Relaxed surfaces of ONa4Pd2 (I4/mmm)

Miller indices refer to the conventional cell with roughly a = 3.9 Å, c = 43.5 Å. A slab's termination, or an adsorbate's site, needn't be the most stable one. Unless it was free, the lattice is the bulk crystal's, which may come from another functional.

A (001) slab (24 Na, 6 O and 12 Pd atoms), relaxed in r2SCAN with the first 30 atoms held:
42
Lattice="5.5722 0 0 0 5.5722 0 0 0 36.5707" pbc="T T F"
Na 1.393 1.393 11.873
Na 4.179 1.393 11.873
Na 1.393 4.179 11.873
Na 4.179 4.179 11.873
Pd 0 0 14.076
Pd 2.786 0 14.132
Pd 0 2.786 14.132
Pd 2.786 2.786 14.076
Na 1.393 1.393 16.359
Na 4.179 1.393 16.359
Na 1.393 4.179 16.359
Na 4.179 4.179 16.359
O 0 0 17.785
O 2.786 2.786 17.785
Na 1.393 1.393 19.149
Na 4.179 1.393 19.149
Na 1.393 4.179 19.149
Na 4.179 4.179 19.149
O 2.786 0 20.517
O 0 2.786 20.517
Na 1.393 1.393 21.885
Na 4.179 1.393 21.885
Na 1.393 4.179 21.885
Na 4.179 4.179 21.885
O 0 0 23.249
O 2.786 2.786 23.249
Na 1.393 1.393 24.675
Na 4.179 1.393 24.675
Na 1.393 4.179 24.675
Na 4.179 4.179 24.675
Na 4.179 1.393 7.571
Na 1.393 4.179 7.571
Pd 2.437 0.349 9.57
Pd 0.349 2.437 9.57
Pd 3.136 3.136 9.567
Pd 5.223 5.223 9.567
Pd 0.359 0.359 27.035
Pd 2.427 2.427 27.035
Pd 5.223 3.135 26.98
Pd 3.135 5.223 26.98
Na 4.179 1.393 29.018
Na 1.393 4.179 29.018

A (001) slab (12 Na, 3 O and 6 Pd atoms), relaxed in r2SCAN with the first 11 atoms held:
21
Lattice="3.9402 0 0 0 3.9402 0 0 0 34.3436" pbc="T T F"
Pd 0 0 11.897
Pd 1.97 1.97 11.903
Na 1.97 0 14.132
Na 0 1.97 14.132
Pd 0 0 16.334
Pd 1.97 1.97 16.39
Na 1.97 0 18.617
Na 0 1.97 18.617
O 0 0 20.044
Na 1.97 0 21.407
Na 0 1.97 21.407
Pd 0 0 7.451
Pd 1.97 1.97 7.453
Na 1.97 0 9.624
Na 0 1.97 9.624
O 1.97 1.97 22.805
Na 1.97 0 24.148
Na 0 1.97 24.148
O 0 0 25.575
Na 1.97 0 26.896
Na 0 1.97 26.896

A (103) slab (36 Na, 9 O and 18 Pd atoms), relaxed in r2SCAN with the first 27 atoms held:
63
Lattice="3.9402 0 0 -1.9701 22.5394 0 0 0 27.8485" pbc="T T F"
Na 0 12.132 11.658
Na 1.97 19.669 11.664
Pd 0 5.129 11.796
Pd 1.97 14.311 12.25
Na 1.97 7.308 12.389
Na 1.97 22.31 12.382
O 1.97 1.086 12.739
Na 0 16.46 12.834
Pd 0 9.459 12.973
Na 0 2.463 13.113
Na 1.97 11.615 13.559
Na 0 19.153 13.565
Pd 1.97 4.666 13.712
O 1.97 20.473 13.924
Pd 0 13.741 14.136
Na 0 6.792 14.29
Na 0 21.793 14.283
Na 1.97 15.944 14.735
Pd 1.97 8.948 14.876
Na 1.97 1.946 15.015
O 0 17.32 15.109
Na 0 11.098 15.46
Na 1.97 18.636 15.467
Pd 0 4.095 15.599
Pd 1.97 13.278 16.052
Na 1.97 6.275 16.191
Na 1.97 21.277 16.184
Na 1.97 3.895 7.46
Na 1.97 8.412 8.031
Pd 0 5.963 8.288
Na 0 0.669 8.587
O 1.97 2.042 8.995
Na 1.97 12.726 9.225
Na 0 3.319 9.354
Pd 0 10.399 9.415
Na 0 20.138 9.781
Pd 1.97 5.619 10.015
O 1.97 21.483 10.152
Na 0 7.822 10.381
Na 1.97 0.229 10.505
Pd 0 14.666 10.544
Na 1.97 17.089 10.566
Pd 1.97 9.947 11.134
Na 1.97 2.919 11.237
O 0 18.38 11.336
O 1.97 0.027 16.513
Na 0 15.487 16.612
Pd 0 8.46 16.714
Na 0 1.318 17.282
Pd 1.97 3.741 17.304
Na 0 18.177 17.344
Na 1.97 10.584 17.467
O 1.97 19.463 17.696
Pd 0 12.787 17.833
Na 0 20.808 18.068
Pd 1.97 8.008 18.433
Na 1.97 15.088 18.494
Na 0 5.681 18.623
O 0 16.365 18.854
Na 1.97 17.737 19.261
Pd 1.97 12.444 19.561
Na 0 9.995 19.818
Na 0 14.511 20.388

A (105) slab (36 Na, 9 O and 18 Pd atoms), relaxed in r2SCAN:
63
Lattice="3.9402 0 0 -1.9701 23.8772 0 0 0 27.4518" pbc="T T F"
Pd 1.97 1.407 7.826
Na 0 3.861 7.839
Na 0 22.52 8.268
Na 1.97 19.32 8.981
Pd 0 0.752 9.419
Pd 1.97 5.68 9.4
Na 0 8.116 9.522
Na 0 16.125 9.581
O 0 20.572 9.591
Na 1.97 12.991 9.853
Na 1.97 2.969 10.073
O 1.97 17.327 10.212
Na 1.97 21.853 10.161
O 0 14.063 10.737
Na 0 18.562 10.789
Pd 0 4.976 11.045
Pd 1.97 0.079 11.135
Pd 1.97 9.903 11.188
Na 1.97 15.29 11.377
Na 1.97 7.127 11.755
Na 0 11.996 11.837
Na 0 2.161 11.955
Na 0 21.09 11.963
Na 1.97 17.771 12.543
Pd 1.97 4.212 12.821
Pd 0 9.09 12.804
Pd 1.97 23.137 12.889
Na 0 14.505 13.124
O 0 19.01 13.133
Na 0 6.277 13.646
Na 1.97 11.253 13.714
O 1.97 15.75 13.726
Na 1.97 20.247 13.738
Na 1.97 1.346 13.806
O 0 12.489 14.319
Na 0 16.994 14.328
Pd 0 3.41 14.631
Pd 1.97 8.362 14.563
Pd 0 22.41 14.648
Na 1.97 13.729 14.909
Na 1.97 5.461 15.496
Na 0 10.41 15.489
Na 0 19.504 15.615
Na 0 0.496 15.697
Na 1.97 16.209 16.075
Pd 0 7.543 16.317
Pd 1.97 21.597 16.263
Pd 1.97 2.646 16.407
Na 0 12.937 16.663
O 0 17.437 16.715
O 1.97 14.172 17.239
Na 1.97 9.647 17.291
Na 0 4.653 17.379
Na 1.97 18.509 17.599
O 0 10.928 17.861
Na 0 15.375 17.871
Na 0 23.383 17.929
Pd 1.97 6.87 18.033
Pd 0 1.942 18.051
Na 1.97 12.179 18.471
Na 0 8.979 19.184
Na 1.97 3.762 19.613
Pd 0 6.216 19.626

A (118) slab (60 Na, 15 O and 30 Pd atoms), relaxed in r2SCAN with the first 36 atoms held:
105
Lattice="5.5722 0 0 2.7861 24.4395 0 0 0 27.2584" pbc="T T F"
O 2.786 10.574 11.78
O 5.572 16.707 11.792
Na 1.393 8.669 12.369
Na 4.179 8.669 12.369
Na 4.179 14.858 12.41
Na 6.965 14.858 12.41
Pd 5.572 6.002 12.568
Pd 2.786 6.052 12.593
Na 1.393 3.407 12.803
Na 4.179 3.407 12.803
Pd 2.786 0.783 13.024
Pd 5.572 0.788 13.027
O 5.572 13.005 13.025
Na 4.179 22.604 13.248
Na 6.965 22.604 13.248
Pd 2.786 19.959 13.458
Pd 5.572 20.008 13.483
Na 1.393 11.152 13.641
Na 4.179 11.152 13.641
Na 4.179 17.341 13.682
Na 6.965 17.341 13.682
O 5.572 9.304 14.259
O 2.786 15.437 14.271
Na 1.393 7.399 14.849
Na 4.179 7.399 14.849
Na 4.179 13.588 14.889
Na 6.965 13.588 14.889
Pd 2.786 4.732 15.048
Pd 5.572 4.782 15.073
Na 1.393 2.136 15.283
Na 4.179 2.136 15.283
O 2.786 11.735 15.505
Pd 2.786 23.952 15.504
Pd 5.572 23.957 15.506
Na 4.179 21.333 15.727
Na 6.965 21.333 15.727
Na 4.242 2.508 6.357
Na 1.682 5.748 6.904
Na 7.022 16.272 7.287
Na 5.665 10.163 7.37
Na 4.206 23.488 7.382
Na 6.99 23.447 7.595
Na 7.136 19.328 7.703
O 5.636 14.921 8.214
Na 4.12 18.875 8.22
Pd 5.546 7.521 8.347
Pd 2.807 7.767 8.385
Pd 5.6 1.435 8.55
Pd 2.775 1.469 8.538
Na 4.309 13.219 8.609
Na 6.948 13.234 8.704
O 2.48 17.525 8.97
Pd 5.623 21.218 8.998
Pd 2.878 21.345 9.016
O 5.598 11.489 9.343
Na 3.963 15.783 9.389
Na 5.533 4.18 9.588
Na 4.122 9.847 9.835
Na 2.771 4.106 9.879
Na 1.456 9.806 9.864
Na 6.786 15.77 9.955
Pd 1.404 6.671 10.391
Pd 4.16 6.681 10.416
O 2.775 14.041 10.448
Na 5.549 23.534 10.478
Na 2.784 23.571 10.538
Na 6.593 18.398 10.637
Pd 1.396 1.569 10.831
Pd 4.179 1.554 10.813
Na 3.794 18.129 11.022
Na 4.191 12.349 11.187
Na 6.951 12.32 11.206
Pd 4.247 20.81 11.258
Pd 7.041 20.906 11.264
Pd 2.834 18.83 15.914
Pd 5.616 18.778 15.892
Na 1.518 9.962 16.144
Na 6.939 16.052 16.066
Na 4.313 10.127 16.211
Na 4.064 15.973 16.276
O 5.54 14.287 16.549
O 3.045 8.281 16.873
Na 6.972 12.585 17.217
Pd 1.31 3.84 17.262
Pd 4.095 3.877 17.285
Na 4.636 6.577 17.324
Na 1.995 6.415 17.74
Na 4.118 12.758 17.732
Pd 4.184 23.234 17.701
Pd 6.955 23.23 17.702
Na 5.537 1.312 18.106
O 5.797 10.78 18.103
Pd 4.255 18.123 18.085
Pd 7.028 18.082 18.074
Na 2.75 1.372 18.373
Na 6.167 15.093 18.544
Na 2.814 20.635 18.533
Na 1.572 8.955 18.603
Na 4.536 8.961 18.734
Na 5.602 20.678 18.84
O 5.885 7.213 18.99
O 2.379 13.735 18.991
Na 3.108 15.773 19.593
Na 5.617 5.138 19.666
Na 6.751 12.057 19.774

A (107) slab (96 Na, 24 O and 48 Pd atoms), relaxed in r2SCAN with the first 68 atoms held:
168
Lattice="7.8803 0 0 -1.9701 25.7541 0 0 0 28.3724" pbc="T T F"
Na 1.97 8.528 11.717
Na 5.91 8.528 11.717
Na 1.97 23.56 11.917
Na 5.91 23.56 11.917
O 0 16.457 12.079
O 3.94 16.457 12.079
Pd 1.97 5.593 12.189
Pd 5.91 5.593 12.189
O 1.97 13.095 12.28
O 5.91 13.095 12.28
Pd 1.97 20.598 12.372
Pd 5.91 20.598 12.372
O 0 9.733 12.481
O 3.94 9.733 12.481
Na 1.97 2.63 12.643
Na 5.91 2.63 12.643
Na 1.97 17.662 12.843
Na 5.91 17.662 12.843
Na 0 14.251 13.013
Na 3.94 14.251 13.013
Pd 0 25.447 13.114
Pd 3.94 25.447 13.114
Na 1.97 10.885 13.211
Na 5.91 10.885 13.211
Na 0 7.473 13.381
Na 3.94 7.473 13.381
Na 0 22.505 13.581
Na 3.94 22.505 13.581
Pd 0 4.49 13.823
Pd 3.94 4.49 13.823
Pd 0 19.59 14.065
Pd 3.94 19.59 14.065
Na 0 1.575 14.307
Na 3.94 1.575 14.307
Na 0 16.607 14.507
Na 3.94 16.607 14.507
Na 1.97 13.196 14.677
Na 5.91 13.196 14.677
Pd 1.97 24.387 14.774
Pd 5.91 24.387 14.774
Na 0 9.83 14.875
Na 3.94 9.83 14.875
Na 1.97 6.419 15.045
Na 5.91 6.419 15.045
Na 1.97 21.45 15.245
Na 5.91 21.45 15.245
O 0 14.347 15.407
O 3.94 14.347 15.407
Pd 1.97 3.483 15.516
Pd 5.91 3.483 15.516
O 1.97 10.985 15.608
O 5.91 10.985 15.608
Pd 1.97 18.488 15.699
Pd 5.91 18.488 15.699
O 0 7.623 15.809
O 3.94 7.623 15.809
Na 1.97 0.52 15.971
Na 5.91 0.52 15.971
Na 1.97 15.552 16.171
Na 5.91 15.552 16.171
Na 0 12.141 16.341
Na 3.94 12.141 16.341
Pd 0 23.337 16.441
Pd 3.94 23.337 16.441
Na 1.97 8.775 16.539
Na 5.91 8.775 16.539
Na 0 5.364 16.709
Na 3.94 5.364 16.709
Na 5.907 24.41 7.285
Na 3.947 7.289 7.355
Na -0.145 20.311 7.449
Na 4.088 20.303 7.441
Na 5.911 17.217 8.005
Na 1.971 25.597 7.953
Na 5.926 10.85 8.147
Na 1.97 17.327 8.098
Pd 3.949 2.719 8.156
Na 1.96 10.853 8.151
Na 0.007 14 8.243
Na 3.935 13.993 8.237
Pd 0.679 22.71 8.572
Pd 3.274 22.705 8.557
Na 1.9 4.725 8.681
Na 5.986 4.736 8.683
O -0.026 18.423 8.748
O 3.966 18.421 8.747
Pd 0.003 1.428 8.77
O 1.971 15.129 9.017
O 5.91 15.109 9.004
Pd 1.776 7.587 9.104
Pd 6.126 7.61 9.084
O 3.939 11.801 9.144
Pd 5.914 22.348 9.142
O 0.005 11.819 9.152
Na 1.973 20.031 9.382
Na 5.909 19.599 9.513
Na -0.005 16.275 9.709
Na 3.946 16.273 9.707
Pd 2.276 1.781 9.918
Pd 5.612 1.78 9.921
Na 1.975 12.958 9.923
Na 5.907 12.952 9.918
Na 3.944 9.594 9.979
Na 0.004 9.668 10.045
Na -0.192 24.826 10.05
Na 4.13 24.821 10.047
Pd 3.96 6.652 10.376
Pd -0.004 6.404 10.615
Na 0.001 3.62 10.801
Na 3.942 3.919 10.851
Pd -0.04 21.606 10.859
Pd 3.98 21.608 10.855
Na 0.064 18.662 11.121
Na 3.876 18.661 11.12
Pd -0.003 0.793 11.434
Na 1.971 15.289 11.37
Na 5.909 15.288 11.369
Na 3.94 11.913 11.549
Pd 3.943 0.622 11.587
Na 0 11.944 11.565
Na 3.937 20.236 16.91
Pd 0.288 2.473 17.185
Na 0.038 20.487 17.153
Pd 3.979 17.526 17.391
Pd -0.013 17.561 17.405
Pd 3.322 2.372 17.459
Na 3.948 14.441 17.863
Na 0.004 14.455 17.876
Na 1.788 25.001 17.865
Na 5.908 11.146 17.969
Na 1.967 11.15 17.967
Na 5.955 25.057 18.027
Pd 5.802 2.17 18.052
Pd 2.229 22.158 18.119
Na -0.009 7.82 18.189
Na 3.926 7.821 18.19
Pd 5.349 22.238 18.345
Na 1.905 4.565 18.595
Na 5.877 4.779 18.56
Pd 1.98 19.055 18.565
O -0.008 12.282 18.74
O 3.945 12.281 18.741
Pd 2.009 16.356 18.787
Pd 5.908 16.414 18.83
O 1.96 9.003 18.894
O 5.902 9.004 18.9
Na 6.053 19.298 18.876
Pd -0.129 22.819 19.097
O -0.034 5.766 19.241
O 3.905 5.772 19.242
Pd 1.57 1.596 19.318
Na -0.002 10.129 19.646
Na 3.931 10.128 19.646
Na 1.971 13.26 19.735
Na 5.912 13.256 19.746
Pd 3.763 20.678 19.746
Pd 4.177 1.117 19.797
Na 1.948 6.957 19.968
Na 5.895 7.018 20.03
Pd 6.905 0.997 20.082
Na 3.572 23.999 20.063
Na -0.127 3.681 20.354
Na 3.888 3.745 20.378
Na 0.147 17.323 20.515
Na 3.816 17.738 20.482
Na 1.248 20.975 20.737
Na -0.137 25.101 20.925
Na 5.885 21.834 21.209
